Relaxed crystal structures

Li2VO2N (Cmc21), relaxed in r2SCAN+rVV10:
{"group": "Cmc2_1", "cell": {"a": 9.411, "b": 5.519, "c": 4.889}, "sites": [["Li", "8b", 0.1713, 0.3394, 0], ["V", "4a", 0, 0.1665, 0.494], ["O", "8b", 0.1511, 0.321, 0.4017], ["N", "4a", 0, 0.1353, 0.8582]]}

Li2CuVO4 (I-42m), relaxed in r2SCAN+rVV10:
{"group": "I-42m", "cell": {"a": 4.426, "c": 8.642}, "sites": [["V", "2a", 0, 0, 0], ["Cu", "2b", 0, 0, 0.5], ["Li", "4d", 0, 0.5, 0.25], ["O", "8i", 0.2234, 0.2234, 0.1179]]}

Li2VO2N (Imm2), relaxed in r2SCAN+rVV10:
{"group": "Imm2", "cell": {"a": 3.024, "b": 9.243, "c": 4.547}, "sites": [["V", "2a", 0, 0, 0], ["N", "2b", 0, 0.5, 0.7177], ["O", "4d", 0, 0.1513, 0.7827], ["Li", "4d", 0, 0.3298, 0.015]]}

Li2VO2N (Cmc21), relaxed in r2SCAN+rVV10:
{"group": "Cmc2_1", "cell": {"a": 3.052, "b": 16.645, "c": 4.991}, "sites": [["V", "4a", 0, 0.1147, 0], ["O", "4a", 0, 0.1162, 0.3427], ["O", "4a", 0, 0.2121, 0.8919], ["N", "4a", 0, 0.5658, 0.8921], ["Li", "4a", 0, 0.5567, 0.4755], ["Li", "4a", 0, 0.2225, 0.4992]]}

Li2VO2N (Cmcm), relaxed in r2SCAN+rVV10:
{"group": "Cmcm", "cell": {"a": 3.074, "b": 10.439, "c": 8.24}, "sites": [["V", "4c", 0, 0.4423, 0.25], ["N", "4c", 0, 0.0358, 0.25], ["O", "8f", 0, 0.3463, 0.4171], ["Li", "8f", 0, 0.1598, 0.4426]]}

Li2VO2N (C2/m), relaxed in r2SCAN+rVV10:
{"group": "C2/m", "cell": {"a": 16.704, "b": 3.062, "c": 5.036, "beta": 90.74}, "sites": [["V", "4i", 0.1142, 0, 0.6771], ["N", "4i", 0.5662, 0, 0.7831], ["Li", "4i", 0.5574, 0, 0.1995], ["O", "4i", 0.1151, 0, 0.3366], ["Li", "4i", 0.2204, 0, 0.1915], ["O", "4i", 0.2109, 0, 0.7885]]}
